Relaxed structures: Fm-3m Ni(111) on R-3c Al2O3(0001)

4 cells of Ni(111) on 1 of Al2O3(0001), with [1-10] along [1-210]; the film is strained by −3.2% and −3.2% in the plane and +3.5% along its normal. The learned potential PET-MAD placed the film on the substrate, for up to three pairs of terminations. DFT then relaxed up to 6 Å on each side of the interface, with the rest of the substrate held and the rest of the film rigid, and the same atoms of each slab alone.

The interface (16 Al, 24 Ni and 24 O atoms), relaxed in r2SCAN+rVV10:
64
Lattice="4.7491 0 0 -2.3745 4.1128 0 0 0 43.2" pbc="T T F"
Al 0.001 2.742 7.457
O 3.249 0.062 7.65
O 0.804 1.268 7.65
O 3.071 2.781 7.649
Al 2.375 1.37 8.532
Al 0 0 8.796
O 1.637 0.089 9.796
O 3.853 1.371 9.797
O 1.634 2.649 9.796
Al 0 2.741 10.671
Al 2.374 1.371 11.128
O 0.727 1.482 11.973
O -1.454 2.742 11.973
O 0.727 4.001 11.973
Al 0 0 12.812
Al 0 2.742 13.294
O 1.454 0 14.132
O -0.727 1.26 14.132
O 1.647 2.853 14.132
Al 2.374 1.371 14.97
Al 0 0 15.453
O 3.102 0.111 16.291
O 0.92 1.371 16.291
O 3.102 2.631 16.291
Al 0 2.742 17.129
Al 2.374 1.371 17.612
O -0.727 1.482 18.45
O 1.454 2.742 18.45
O -0.727 4.001 18.45
Al 0 0 19.284
Al 0.001 2.743 19.77
O 3.279 0.009 20.627
O 0.743 1.272 20.627
O 3.105 2.836 20.626
Al 2.376 1.373 21.61
Al 0.002 0.002 21.875
O 1.579 0.095 22.775
O 3.881 1.321 22.778
O 1.671 2.703 22.774
Al 0.005 2.744 23.212
Ni 1.197 2.036 25.418
Ni 3.561 2.001 25.398
Ni -0.022 4.09 25.417
Ni 2.371 4.078 25.356
Ni 0.005 1.342 27.417
Ni -1.192 3.393 27.417
Ni 1.183 3.405 27.42
Ni 2.375 1.343 27.461
Ni 1.198 0.648 29.467
Ni 3.577 0.651 29.462
Ni 0.013 2.707 29.469
Ni 2.386 2.711 29.465
Ni 1.21 2.016 31.504
Ni 3.584 2.016 31.504
Ni 0.022 4.072 31.504
Ni 2.397 4.072 31.504
Ni 0.022 1.33 33.577
Ni 2.397 1.33 33.577
Ni -1.165 3.387 33.577
Ni 1.21 3.387 33.577
Ni 1.21 0.645 35.651
Ni 3.584 0.645 35.651
Ni 0.022 2.701 35.651
Ni 2.397 2.701 35.651

The slab of R-3c Al2O3(0001) alone (16 Al and 24 O atoms), relaxed in r2SCAN+rVV10:
40
Lattice="4.7491 0 0 -2.3745 4.1128 0 0 0 28.8" pbc="T T F"
Al 0.001 2.742 6.644
O 3.249 0.062 6.837
O 0.804 1.268 6.837
O 3.071 2.781 6.836
Al 2.375 1.37 7.72
Al 0 0 7.983
O 1.637 0.089 8.984
O 3.853 1.371 8.985
O 1.634 2.649 8.983
Al 0 2.741 9.858
Al 2.374 1.371 10.315
O 0.727 1.482 11.161
O -1.454 2.742 11.161
O 0.727 4.001 11.161
Al 0 0 11.999
Al 0 2.742 12.481
O 1.454 0 13.32
O -0.727 1.26 13.32
O 1.647 2.853 13.32
Al 2.374 1.371 14.158
Al 0 0 14.64
O 3.102 0.111 15.478
O 0.92 1.371 15.478
O 3.102 2.631 15.478
Al 0 2.742 16.316
Al 2.374 1.371 16.799
O -0.727 1.482 17.637
O 1.454 2.742 17.637
O -0.727 4.001 17.637
Al 0 0 18.486
Al 0 2.742 18.937
O 0.737 1.28 19.817
O -1.634 2.835 19.816
O 0.897 4.111 19.816
Al 2.375 1.371 20.821
Al 0 0 21.085
O 1.569 0.104 21.965
O 3.875 1.308 21.964
O 1.68 2.703 21.965
Al 0 2.743 22.117

The strained slab of Fm-3m Ni(111) alone (24 Ni atoms), relaxed in r2SCAN+rVV10:
24
Lattice="4.7491 0 0 -2.3745 4.1128 0 0 0 24" pbc="T T F"
Ni 1.188 2.029 6.931
Ni 3.563 2.029 6.931
Ni 0.001 4.086 6.931
Ni 2.375 4.086 6.931
Ni -0.004 1.347 8.954
Ni 2.37 1.347 8.954
Ni -1.192 3.403 8.954
Ni 1.183 3.403 8.954
Ni 1.191 0.657 10.993
Ni 3.566 0.657 10.993
Ni 0.004 2.713 10.993
Ni 2.378 2.713 10.993
Ni 1.194 2.026 13.037
Ni 3.568 2.026 13.037
Ni 0.006 4.082 13.037
Ni 2.381 4.082 13.037
Ni 0.006 1.341 15.11
Ni 2.381 1.341 15.11
Ni -1.181 3.397 15.11
Ni 1.194 3.397 15.11
Ni 1.194 0.655 17.183
Ni 3.568 0.655 17.183
Ni 0.006 2.712 17.183
Ni 2.381 2.712 17.183
